Relaxed structures from a DFT study of an N dangling bond (backed by three Ga) near the interface of Al2O3 on GaN(0001)

They can include metastable forms and reference structures, such as a clean host or a free molecule. Learned potentials proposed many of the starting structures, and made any amorphous part.

A reaction's end (Al52Ga75H5N75O79, charge +1), relaxed in r2SCAN:
286
Lattice="11.4785 0 0 -0.4415 11.47 0 -0.3313 -0.3754 23.6772" pbc="T T T"
N 3.458 0.901 0
N 7.903 5.504 0.035
N 8.769 2.447 0.109
N 2.551 4.009 0.102
N 6.99 8.549 0.131
N 0.828 10.13 0.125
N 6.564 0.169 0.223
N 0.363 1.694 0.217
N 10.98 4.765 0.173
N 4.774 6.27 0.177
N 3.909 9.366 0.171
N 1.713 7.07 0.284
N 10.082 7.853 0.276
N 9.199 10.877 0.268
Ga 5.198 1.493 0.693
Ga 2.185 2.2 0.734
Ga 7.392 3.741 0.682
Ga 8.327 0.719 0.844
Ga 10.49 2.994 0.811
Ga 4.343 4.474 0.77
Ga 1.255 5.243 0.836
Ga 9.607 6.017 0.815
Ga 6.584 6.749 0.775
Ga 3.517 7.579 0.844
Ga 5.687 9.822 0.809
Ga 2.598 10.649 0.795
Ga 0.37 8.37 0.864
Ga 8.705 9.083 0.886
Ga 10.979 11.363 0.854
N 5.211 1.449 2.673
N 2.134 2.208 2.695
N 10.521 2.974 2.748
N 7.423 3.735 2.677
N 4.33 4.496 2.725
N 6.554 6.792 2.731
N 5.668 9.857 2.748
N 2.571 10.633 2.739
N 8.311 0.691 2.771
N 1.25 5.271 2.765
N 9.637 6.028 2.757
N 3.462 7.571 2.772
N 0.376 8.34 2.786
N 8.744 9.097 2.805
N 10.97 11.386 2.776
Ga 5.666 3.223 3.344
Ga 6.53 0.185 3.37
Ga 3.46 0.949 3.368
Ga 0.376 1.708 3.392
Ga 8.743 2.484 3.384
Ga 2.573 3.983 3.382
Ga 10.961 4.757 3.403
Ga 7.864 5.506 3.368
Ga 4.787 6.278 3.371
Ga 1.697 7.052 3.414
Ga 10.078 7.813 3.406
Ga 6.975 8.574 3.408
Ga 3.898 9.363 3.392
Ga 0.82 10.122 3.425
Ga 9.193 10.887 3.417
N 6.533 0.185 5.318
N 3.442 0.944 5.32
N 0.364 1.701 5.339
N 8.754 2.473 5.335
N 5.66 3.229 5.301
N 2.556 3.989 5.333
N 7.864 5.523 5.315
N 4.774 6.295 5.319
N 10.077 7.815 5.349
N 6.979 8.594 5.348
N 3.884 9.363 5.336
N 10.957 4.755 5.352
N 1.679 7.049 5.355
N 0.802 10.114 5.362
N 9.198 10.886 5.358
Ga 4.332 4.505 5.937
Ga -0.074 -0.077 6.006
Ga 8.299 0.686 5.972
Ga 5.205 1.453 5.961
Ga 2.122 2.208 5.991
Ga 10.521 2.969 5.992
Ga 7.421 3.744 5.958
Ga 1.24 5.266 6
Ga 9.624 6.031 5.973
Ga 6.545 6.801 5.956
Ga 3.449 7.573 5.963
Ga 0.359 8.329 5.998
Ga 8.756 9.097 5.983
Ga 5.649 9.876 5.972
Ga 2.563 10.637 5.991
N 8.297 0.677 7.921
N 5.186 1.456 7.907
N 2.108 2.206 7.947
N 7.422 3.746 7.904
N 4.322 4.517 7.878
N 9.615 6.029 7.92
N 6.547 6.82 7.897
N 3.434 7.582 7.908
N 0.354 8.324 7.948
N 8.77 9.098 7.929
N 5.637 9.888 7.917
N 2.545 10.638 7.938
N -0.066 -0.085 7.958
N 10.527 2.959 7.952
N 1.227 5.267 7.969
Ga 8.741 2.459 8.543
Ga 5.644 3.242 8.511
Ga 2.581 3.983 8.55
Ga 4.773 6.307 8.493
Ga 6.982 8.621 8.518
Ga 6.519 0.207 8.569
Ga 3.434 0.941 8.598
Ga 0.361 1.679 8.636
Ga 10.912 4.759 8.581
Ga 7.849 5.535 8.555
Ga 1.684 7.067 8.576
Ga 10.072 7.797 8.584
Ga 3.869 9.367 8.556
Ga 0.8 10.095 8.617
Ga 9.199 10.889 8.576
N 5.635 3.265 10.435
N 4.774 6.329 10.415
N 6.986 8.667 10.448
N 6.492 0.248 10.52
N 8.738 2.463 10.481
N 2.602 3.982 10.511
N 7.815 5.542 10.512
N 10.07 7.767 10.538
N 3.848 9.376 10.501
N 9.216 10.899 10.52
N 3.404 0.94 10.556
N 0.355 1.653 10.637
N 10.88 4.759 10.558
N 1.691 7.046 10.559
N 0.805 10.04 10.581
Ga 7.392 3.733 11.049
Ga 1.23 5.232 10.987
Ga 10.475 2.942 11.122
Ga 4.376 4.567 11.072
Ga 6.506 6.869 11.059
Ga 3.48 7.583 11.104
Ga 8.768 9.121 11.073
Ga 5.633 9.919 11.067
Ga 8.285 0.679 11.177
Ga 5.158 1.531 11.178
Ga 2.132 2.228 11.226
Ga 0.337 8.261 11.237
Ga 2.54 10.629 11.217
Ga -0.074 -0.18 11.282
Ga 9.531 6.034 11.263
H 8.343 0.647 12.713
O 1.154 5.071 12.831
O 6.54 7.365 12.827
O 4.827 1.948 12.946
O 7.315 3.402 12.882
O 4.743 4.783 12.918
O 3.795 7.452 12.924
O 9.035 8.983 12.905
O 5.309 9.95 12.884
O 1.827 2.496 13.083
O 10.39 3.041 13.061
O 9.006 6.146 13.113
O -0.272 10.741 13.08
O 2.548 10.889 13.111
O 0.212 7.911 13.163
Al 8.1 7.686 13.639
Al 5.596 3.337 13.725
Al 0.493 3.635 13.752
Al 5.238 8.326 13.804
Al 8.731 2.909 13.854
Al 0.845 6.435 13.895
Al 4.163 10.848 13.93
Al 3.95 6.009 13.975
Al 10.526 9.247 14.031
Al 1.101 11.224 14.281
Al 2.771 2.486 14.605
O 8.605 1.363 14.76
O -0.298 5.321 14.777
O 6.903 8.616 14.832
Al 9.312 5.756 14.886
O 2.339 6.221 14.873
O 5.462 0.456 15.024
O 4.055 3.689 15.003
O 4.181 9.382 14.976
O 0.335 0.866 15.107
O 5.04 6.827 15.068
O 9.579 7.649 15.069
O 6.587 3 15.245
O 8.986 4.015 15.164
O 0.708 9.743 15.241
O 9.396 10.25 15.191
O 2.939 0.838 15.285
Al 10.079 0.503 15.357
O 1.243 3.249 15.402
Al 6.96 1.188 15.587
O 7.502 5.943 15.643
Al 7.895 9.653 15.901
Al 6.452 7.313 16.117
Al 7.469 4.224 16.282
Al 4.438 0.832 16.508
Al -0.217 4.877 16.509
O 7.219 11.113 16.535
Al 0.565 1.912 16.634
Al 2.351 6.444 16.632
Al 4.39 3.971 16.73
Al 3.986 9.118 16.663
O 9.737 5.786 16.846
O 10.289 1.303 16.9
O 2.445 8.197 16.884
Al 0.958 9.282 16.897
Al 9.517 7.596 16.95
O 7.889 8.296 17.054
O 6.102 1.427 17.218
O 0.7 6.201 17.228
O 3.808 2.391 17.284
O 5.959 4.529 17.387
O 3.288 5.205 17.444
O 5.249 8.028 17.353
O 10.772 8.848 17.362
O -0.148 3.441 17.513
O 3.923 10.727 17.455
O 8.515 3.801 17.765
Al 9.582 2.437 18.033
Al 7.136 0.373 18.074
O 1.469 1.359 18.091
O 1.557 9.909 18.513
Al 9.07 5.345 18.673
O 8.481 1.178 18.784
O 9.633 7.147 18.799
Al 0.025 6.607 18.925
Al 3.352 2.343 18.986
Al 5.059 7.677 19.082
Al 10.292 9.247 19.078
Al 1.531 0.017 19.246
Al 5.944 4.639 19.206
O 5.904 10.776 19.241
O 2.138 3.656 19.337
O 8.704 10.079 19.305
Al 0.315 3.445 19.395
O 10.783 4.999 19.403
Al 3.034 5.26 19.392
O 1.876 6.623 19.417
Al 4.08 10.656 19.355
O -0.608 10.958 19.372
O 10.569 2.17 19.539
O 4.718 6 19.456
O 3.735 8.819 19.465
O 3.4 0.63 19.603
Al 1.929 8.436 19.642
Al 9.869 0.465 19.662
O 4.815 3.307 19.68
O 7.582 5.174 19.729
O 0.114 8.214 19.783
Al 7.133 9.673 19.838
O 6.503 8.086 19.937
O 1.583 -0.172 21.201
O 6.752 2.09 21.343
O 0.568 3.597 21.325
O 3.079 5.113 21.32
H 0.193 6.51 21.28
O 3.964 10.629 21.327
O 9.346 0.604 21.404
O 1.941 8.718 21.457
O 3.451 2.302 21.573
Al 5.275 2.957 21.594
O 9.004 3.836 21.589
O 5.845 4.778 21.559
O 7.331 9.723 21.609
Al 3.206 0.494 21.713
Al 7.645 5.125 21.658
O 10.855 6.243 21.721
O 8.1 6.924 21.697
O 4.826 7.65 21.741
O 10.18 9.269 21.679
Al 8.37 2.106 21.896
Al 2.266 3.634 21.9
Al 6.662 8.058 21.872
Al 0.529 9.764 21.93
Al 10.639 4.405 21.996
Al 4.507 5.897 21.993
Al 3.634 9.002 21.986
Al 9.686 7.557 22.129
Al 8.835 10.462 22.128
H 6.261 -0.222 22.878
H 0.007 1.293 22.873
H 1.423 6.724 22.945
N 5.294 2.874 23.663

A reaction's end (Al52Ga75H5N75O79, charge +1), relaxed in r2SCAN:
286
Lattice="11.4785 0 0 -0.4415 11.47 0 -0.3313 -0.3754 23.6772" pbc="T T T"
N 7.84 5.497 0.031
N 8.733 2.462 0.116
N 10.947 4.786 0.128
N 0.772 10.099 0.056
N 6.524 0.178 0.233
N 0.322 1.689 0.204
N 2.505 3.996 0.161
N 4.746 6.273 0.225
N 6.943 8.558 0.151
N 3.89 9.373 0.212
N 1.665 7.072 0.291
N 10.024 7.838 0.308
N 9.13 10.888 0.28
Ga 5.146 1.488 0.681
Ga 2.138 2.178 0.747
Ga 7.343 3.737 0.677
Ga 10.463 3.011 0.784
Ga 4.307 4.469 0.796
Ga 1.2 5.255 0.844
Ga 9.56 6.002 0.806
Ga 6.556 6.758 0.799
Ga 5.658 9.835 0.841
Ga 2.527 10.637 0.76
Ga 10.937 11.342 0.81
Ga 8.286 0.737 0.855
Ga 3.464 7.584 0.854
Ga 0.319 8.367 0.856
Ga 8.663 9.089 0.897
N 5.173 1.448 2.668
N 2.098 2.2 2.702
N 10.492 2.977 2.731
N 7.383 3.733 2.675
N 4.297 4.493 2.742
N 6.524 6.792 2.749
N 2.527 10.629 2.719
N 10.937 11.379 2.748
N 8.276 0.697 2.78
N 1.213 5.27 2.774
N 9.6 6.016 2.756
N 3.424 7.568 2.781
N 0.339 8.337 2.785
N 8.709 9.095 2.815
N 5.638 9.859 2.772
Ga 5.633 3.216 3.348
Ga 6.498 0.191 3.373
Ga 3.424 0.938 3.359
Ga 0.336 1.699 3.376
Ga 8.715 2.489 3.374
Ga 2.535 3.979 3.381
Ga 10.925 4.753 3.405
Ga 7.83 5.499 3.371
Ga 4.755 6.279 3.378
Ga 1.658 7.052 3.416
Ga 10.043 7.806 3.399
Ga 6.946 8.574 3.42
Ga 3.858 9.365 3.385
Ga 0.78 10.119 3.414
Ga 9.165 10.888 3.407
N 6.511 0.183 5.32
N 3.417 0.938 5.313
N 0.337 1.694 5.328
N 8.731 2.473 5.328
N 5.638 3.225 5.304
N 2.531 3.985 5.335
N 7.84 5.516 5.319
N 4.751 6.292 5.327
N 10.052 7.808 5.348
N 3.858 9.358 5.332
N 10.931 4.75 5.355
N 1.654 7.045 5.36
N 6.958 8.587 5.357
N 0.774 10.108 5.355
N 9.177 10.882 5.351
Ga 4.308 4.499 5.935
Ga 11.381 -0.082 6
Ga 8.283 0.684 5.961
Ga 5.18 1.448 5.953
Ga 2.095 2.201 5.98
Ga 10.498 2.962 5.986
Ga 7.401 3.738 5.961
Ga 1.215 5.261 5.997
Ga 9.599 6.027 5.974
Ga 6.525 6.795 5.959
Ga 3.424 7.569 5.962
Ga 0.333 8.324 5.996
Ga 8.736 9.094 5.981
Ga 5.627 9.87 5.961
Ga 2.535 10.63 5.978
N 8.294 0.672 7.909
N 5.174 1.449 7.897
N 2.091 2.199 7.94
N 10.511 2.95 7.947
N 7.412 3.741 7.91
N 4.309 4.509 7.88
N 9.596 6.025 7.922
N 6.538 6.811 7.903
N 3.42 7.574 7.913
N 8.758 9.093 7.93
N 5.629 9.877 7.904
N 2.527 10.63 7.923
N -0.079 -0.092 7.955
N 1.209 5.259 7.97
N 0.339 8.314 7.951
Ga 6.517 0.197 8.537
Ga 8.729 2.45 8.545
Ga 5.635 3.231 8.503
Ga 2.565 3.975 8.54
Ga 4.766 6.3 8.488
Ga 6.973 8.614 8.518
Ga 3.86 9.371 8.534
Ga 3.42 0.931 8.576
Ga 0.345 1.672 8.629
Ga 10.89 4.749 8.569
Ga 7.837 5.528 8.569
Ga 1.669 7.056 8.576
Ga 10.056 7.79 8.587
Ga 0.786 10.088 8.61
Ga 9.188 10.882 8.577
N 5.636 3.247 10.432
N 4.781 6.319 10.413
N 6.51 0.237 10.473
N 3.407 0.928 10.53
N 8.732 2.45 10.487
N 2.595 3.971 10.511
N 10.856 4.746 10.539
N 7.809 5.534 10.539
N 10.061 7.758 10.542
N 6.985 8.661 10.454
N 3.853 9.39 10.474
N 9.216 10.89 10.524
N 0.349 1.647 10.636
N 1.69 7.026 10.574
N 0.802 10.032 10.575
Ga 4.378 4.55 11.042
Ga 1.205 5.204 10.974
Ga 5.636 9.928 11.046
Ga 5.176 1.492 11.125
Ga 10.465 2.934 11.126
Ga 7.391 3.718 11.062
Ga 6.509 6.872 11.084
Ga 3.49 7.601 11.053
Ga 8.766 9.116 11.09
Ga 8.281 0.664 11.184
Ga 2.135 2.204 11.196
Ga 0.33 8.257 11.23
Ga 2.538 10.622 11.206
Ga 9.531 6.027 11.278
Ga -0.516 11.281 11.286
H 8.311 0.608 12.719
O 0.982 4.974 12.806
O 3.943 7.561 12.842
O 4.938 1.773 12.928
O 7.328 3.38 12.898
O 4.778 4.736 12.897
O 6.591 7.385 12.859
O 9.058 8.991 12.926
O 5.367 10.049 12.868
O 1.874 2.419 13.067
O 10.395 2.995 13.085
O 0.207 7.901 13.14
O -0.259 10.739 13.088
O 2.559 10.879 13.089
O 9.07 6.155 13.159
Al 5.614 3.235 13.716
Al 0.531 3.497 13.734
Al 8.15 7.69 13.678
Al 4.091 6.1 13.81
Al 0.809 6.391 13.819
Al 5.306 8.45 13.794
Al 8.745 2.944 13.901
Al 4.2 10.995 13.891
Al 10.549 9.251 14.053
Al 1.126 11.181 14.284
Al 2.782 2.395 14.615
O 2.426 6.233 14.559
O 8.634 1.385 14.781
O 4.156 3.463 14.931
O -0.226 5.463 14.942
Al 9.405 5.796 14.944
O 6.94 8.638 14.875
O 4.245 9.475 14.948
O 5.521 0.499 15.069
O 0.382 0.842 15.139
O 5.039 6.866 15.066
O 9.599 7.68 15.121
O 9.031 4.071 15.193
O 0.686 9.697 15.239
O 9.422 10.268 15.225
O 2.993 0.745 15.265
O 6.638 3.036 15.284
Al 10.113 0.522 15.37
O 1.293 3.196 15.378
Al 7.012 1.21 15.64
O 7.572 5.987 15.744
Al 7.93 9.678 15.951
Al 6.468 7.335 16.14
Al 7.529 4.256 16.332
Al 2.605 6.492 16.256
Al 4.475 0.83 16.53
Al 4.577 3.851 16.614
Al 4.033 9.174 16.63
O 7.25 11.137 16.581
Al 0.58 1.95 16.653
Al -0.06 5.014 16.67
O 2.511 8.198 16.756
O 10.31 1.367 16.89
Al 0.99 9.232 16.894
O 9.883 5.892 17.02
Al 9.566 7.641 17.021
O 3.543 5.238 17.051
O 7.94 8.332 17.122
O 6.125 1.456 17.253
O 3.818 2.387 17.277
O 1.262 5.94 17.289
O 5.263 8.053 17.346
O 6.023 4.49 17.428
O -0.116 3.486 17.534
O 10.836 8.803 17.456
O 3.935 10.744 17.47
O 8.579 3.865 17.789
Al 9.614 2.482 18.049
Al 7.149 0.399 18.12
O 1.493 1.413 18.125
O 1.561 9.889 18.489
Al 2.646 5.426 18.63
Al 9.059 5.38 18.742
O 8.493 1.234 18.79
Al 3.333 2.384 18.983
O 9.652 7.247 19.076
Al 4.982 7.638 19.065
Al 10.252 9.285 19.129
Al 1.513 0.012 19.228
O 2.141 3.804 19.21
Al 5.811 4.664 19.233
O 5.893 10.783 19.247
O 4.429 5.975 19.33
O 8.661 10.115 19.336
O -0.645 11.006 19.292
Al 0.315 3.474 19.402
O 3.701 8.82 19.43
Al 4.073 10.666 19.369
O 10.713 4.973 19.492
O 3.383 0.643 19.615
O 10.588 2.185 19.553
Al 9.852 0.499 19.685
O 4.83 3.226 19.704
O 7.492 5.212 19.727
O 1.69 6.63 19.664
Al 1.92 8.481 19.705
Al 7.09 9.634 19.823
Al -0.235 6.684 19.881
O 6.43 8.052 19.923
O 0.108 8.509 20.088
H 2.348 5.836 20.952
O 1.55 -0.254 21.145
O 0.556 3.644 21.307
O 3.951 10.64 21.329
O 9.306 0.621 21.417
O 6.729 2.107 21.373
O 5.727 4.812 21.51
O 2.012 8.689 21.513
O 3.347 2.34 21.551
Al 5.23 2.941 21.563
O 8.954 3.865 21.581
Al 7.573 5.134 21.648
O 2.86 5.279 21.606
O 10.77 6.329 21.603
O 7.223 9.735 21.6
Al 3.138 0.482 21.68
O 7.997 6.924 21.731
O 10.009 9.267 21.741
O 4.789 7.655 21.751
Al 0.445 9.622 21.801
Al 8.349 2.135 21.905
Al 10.595 4.521 21.924
Al 6.605 8.067 21.891
Al 2.182 3.626 21.992
Al 3.643 9.034 22.043
Al 4.463 5.938 22.064
Al 8.729 10.472 22.139
Al 9.598 7.535 22.165
H 6.228 -0.226 22.889
H -0.024 1.288 22.86
H 1.322 6.724 22.951
N 5.237 2.875 23.649
N 3.075 0.522 23.653

A reaction's end (Al52Ga75H5N75O79, charge +1), relaxed in r2SCAN:
286
Lattice="11.4785 0 0 -0.4415 11.47 0 -0.3313 -0.3754 23.6772" pbc="T T T"
N 7.872 5.499 0.034
N 8.749 2.459 0.102
N 2.531 4.003 0.086
N 10.962 4.796 0.11
N 6.99 8.536 0.134
N 6.537 0.177 0.23
N 0.347 1.697 0.183
N 4.755 6.269 0.166
N 1.708 7.074 0.237
N 3.953 9.36 0.186
N 10.057 7.837 0.262
N 9.124 10.885 0.257
Ga 5.213 1.541 0.678
Ga 2.159 2.206 0.727
Ga 7.375 3.749 0.674
Ga 8.299 0.744 0.847
Ga 10.479 3.026 0.762
Ga 4.316 4.479 0.757
Ga 1.23 5.247 0.795
Ga 9.585 6.007 0.793
Ga 6.566 6.74 0.769
Ga 3.5 7.566 0.834
Ga 0.348 8.327 0.812
Ga 5.752 9.81 0.822
Ga 10.891 11.386 0.788
Ga 8.702 9.075 0.876
Ga 3.006 10.758 0.976
N 5.199 1.448 2.666
N 2.126 2.208 2.686
N 10.516 2.979 2.712
N 7.412 3.735 2.671
N 4.319 4.494 2.716
N 1.239 5.276 2.735
N 9.629 6.025 2.742
N 6.544 6.791 2.728
N 0.377 8.347 2.739
N 10.968 11.381 2.717
N 8.303 0.697 2.771
N 3.455 7.57 2.762
N 8.742 9.095 2.796
N 5.669 9.857 2.758
N 2.596 10.638 2.789
Ga 5.66 3.229 3.342
Ga 6.528 0.19 3.378
Ga 3.455 0.99 3.408
Ga 0.361 1.708 3.366
Ga 8.741 2.491 3.372
Ga 2.558 3.993 3.37
Ga 10.954 4.757 3.387
Ga 7.858 5.505 3.361
Ga 4.782 6.271 3.368
Ga 1.687 7.051 3.397
Ga 10.076 7.809 3.387
Ga 6.981 8.566 3.412
Ga 3.921 9.327 3.435
Ga 0.801 10.119 3.396
Ga 9.189 10.886 3.401
N 6.532 0.183 5.32
N 3.44 0.948 5.335
N 0.36 1.695 5.316
N 8.754 2.472 5.323
N 5.657 3.227 5.295
N 2.55 3.989 5.321
N 10.956 4.752 5.336
N 7.864 5.52 5.308
N 4.773 6.292 5.314
N 1.677 7.048 5.338
N 10.082 7.812 5.331
N 6.983 8.59 5.347
N 0.802 10.112 5.332
N 9.201 10.884 5.341
N 3.889 9.354 5.355
Ga 4.327 4.5 5.935
Ga -0.073 -0.081 5.997
Ga 8.305 0.685 5.968
Ga 5.21 1.454 5.971
Ga 2.109 2.212 5.993
Ga 10.52 2.967 5.983
Ga 7.422 3.742 5.956
Ga 1.234 5.265 5.994
Ga 9.625 6.027 5.967
Ga 6.545 6.796 5.957
Ga 3.444 7.56 5.971
Ga 0.359 8.326 5.991
Ga 8.763 9.093 5.978
Ga 5.66 9.873 5.981
Ga 2.558 10.632 5.99
N -0.062 -0.094 7.947
N 8.304 0.67 7.914
N 5.189 1.451 7.907
N 2.105 2.203 7.943
N 10.529 2.952 7.939
N 7.425 3.74 7.9
N 4.323 4.511 7.873
N 9.619 6.023 7.913
N 6.551 6.814 7.895
N 3.435 7.572 7.909
N 0.359 8.316 7.938
N 8.777 9.091 7.921
N 5.646 9.883 7.917
N 2.544 10.63 7.929
N 1.227 5.262 7.959
Ga 8.747 2.453 8.544
Ga 5.646 3.237 8.512
Ga 4.779 6.299 8.495
Ga 6.992 8.614 8.521
Ga 3.874 9.363 8.549
Ga 6.526 0.204 8.569
Ga 3.433 0.934 8.593
Ga 0.358 1.67 8.636
Ga 2.58 3.981 8.551
Ga 10.914 4.749 8.581
Ga 7.854 5.528 8.558
Ga 1.685 7.057 8.583
Ga 10.077 7.789 8.587
Ga 0.8 10.085 8.62
Ga 9.205 10.88 8.58
N 5.639 3.256 10.433
N 4.787 6.321 10.412
N 6.998 8.663 10.448
N 6.497 0.249 10.512
N 3.405 0.928 10.543
N 8.745 2.453 10.479
N 2.606 3.977 10.509
N 7.822 5.532 10.516
N 10.078 7.754 10.538
N 3.86 9.375 10.486
N 9.225 10.887 10.523
N 0.353 1.637 10.628
N 10.882 4.744 10.552
N 1.702 7.031 10.562
N 0.809 10.021 10.579
Ga 1.23 5.217 11.006
Ga 10.48 2.929 11.141
Ga 7.399 3.721 11.052
Ga 4.383 4.558 11.072
Ga 6.518 6.865 11.068
Ga 3.494 7.585 11.09
Ga 8.781 9.11 11.09
Ga 5.643 9.919 11.061
Ga 8.29 0.67 11.18
Ga 5.155 1.523 11.173
Ga 2.13 2.215 11.213
Ga 2.545 10.614 11.21
Ga 9.541 6.02 11.27
Ga 0.346 8.24 11.255
Ga -0.505 11.273 11.297
H 8.336 0.62 12.713
O 1.101 5.035 12.837
O 6.582 7.376 12.832
O 4.795 1.943 12.941
O 7.317 3.373 12.876
O 4.768 4.781 12.913
O 3.871 7.496 12.893
O 9.073 8.964 12.919
O 5.344 9.98 12.876
O 1.829 2.462 13.051
O 10.39 3.006 13.076
O 9.03 6.13 13.124
O -0.248 10.712 13.091
O 2.56 10.844 13.096
O 0.224 7.864 13.164
Al 5.599 3.317 13.737
Al 8.139 7.673 13.655
Al 0.498 3.597 13.787
Al 5.292 8.363 13.802
Al 8.726 2.896 13.878
Al 4.011 6.054 13.925
Al 0.83 6.385 13.934
Al 4.175 10.871 13.924
Al 10.567 9.211 14.06
Al 1.128 11.158 14.303
Al 2.823 2.419 14.539
O 8.636 1.33 14.754
O -0.302 5.241 14.821
O 2.409 6.203 14.774
Al 9.328 5.727 14.896
O 6.958 8.612 14.851
O 5.509 0.462 15.004
O 4.099 3.619 14.991
O 4.238 9.403 14.963
O 5.075 6.845 15.061
O 9.643 7.613 15.094
O 0.391 0.799 15.155
O 3.007 0.767 15.235
O 6.63 2.977 15.227
O 8.974 4.007 15.183
O 0.709 9.649 15.237
O 9.431 10.236 15.215
Al 10.123 0.493 15.364
O 1.331 3.162 15.371
Al 7 1.171 15.582
O 7.524 5.933 15.644
Al 7.945 9.637 15.94
Al 6.493 7.308 16.118
Al 7.454 4.214 16.283
Al 4.473 0.837 16.486
Al 2.396 6.48 16.523
Al 0.6 1.96 16.624
Al -0.181 5.035 16.621
Al 4.049 9.146 16.648
O 7.235 11.091 16.551
Al 4.338 3.967 16.718
O 10.311 1.396 16.859
O 2.557 8.21 16.862
Al 0.966 9.133 16.893
O 9.717 5.818 16.968
O 0.734 6.443 16.951
Al 9.614 7.601 16.989
O 7.964 8.263 17.079
O 6.119 1.433 17.199
O 3.797 2.373 17.27
O 5.312 8.05 17.342
O 5.913 4.526 17.366
O 3.228 5.213 17.426
O 10.76 8.89 17.429
O 3.943 10.745 17.446
O -0.063 3.525 17.511
O 8.489 3.81 17.77
Al 9.556 2.454 18.021
Al 7.129 0.371 18.069
O 1.485 1.385 18.113
O 1.552 9.867 18.483
Al 9.043 5.349 18.687
O 8.466 1.199 18.761
Al 3.277 2.318 18.949
O 9.685 7.229 19.013
Al 5.057 7.666 19.05
Al 10.2 9.258 19.104
Al 1.494 -0.02 19.204
Al 5.88 4.631 19.187
O 5.87 10.801 19.237
O 2.114 3.667 19.347
O 8.628 10.127 19.311
Al 4.062 10.654 19.332
O -0.66 10.975 19.342
Al 0.291 3.45 19.385
Al 2.919 5.308 19.371
O 4.638 6.005 19.436
O 3.737 8.807 19.433
O 10.552 2.173 19.509
O 10.686 4.943 19.46
O 1.672 6.635 19.475
O 3.374 0.61 19.606
Al 1.943 8.435 19.632
Al 9.831 0.485 19.662
O 4.786 3.269 19.671
O 7.52 5.197 19.702
Al -0.2 6.648 19.796
Al 7.068 9.689 19.847
O 6.479 8.085 19.929
O 0.103 8.495 20.047
O 1.553 -0.272 21.139
O 0.528 3.605 21.315
O 3.034 5.123 21.308
O 3.962 10.625 21.323
O 9.296 0.616 21.401
O 6.717 2.078 21.352
Al 5.228 2.941 21.541
O 5.795 4.765 21.538
O 10.783 6.318 21.546
O 2.003 8.675 21.466
Al 3.157 0.453 21.64
O 3.398 2.274 21.579
O 8.955 3.851 21.577
Al 7.591 5.118 21.637
O 9.934 9.233 21.641
Al 0.373 9.57 21.597
O 7.182 9.764 21.621
O 7.996 6.905 21.714
O 4.806 7.644 21.752
Al 8.34 2.127 21.884
Al 2.225 3.633 21.87
Al 10.602 4.517 21.897
Al 6.612 8.06 21.864
Al 4.468 5.891 21.974
Al 3.641 9.008 21.986
Al 9.601 7.506 22.108
Al 8.713 10.467 22.114
H 0.002 1.309 22.838
H 6.239 -0.227 22.885
H 1.382 6.722 22.893
N 5.272 2.891 23.65
N 0.251 9.695 23.559
H 1.148 10.176 23.562
N 3.11 0.517 23.668
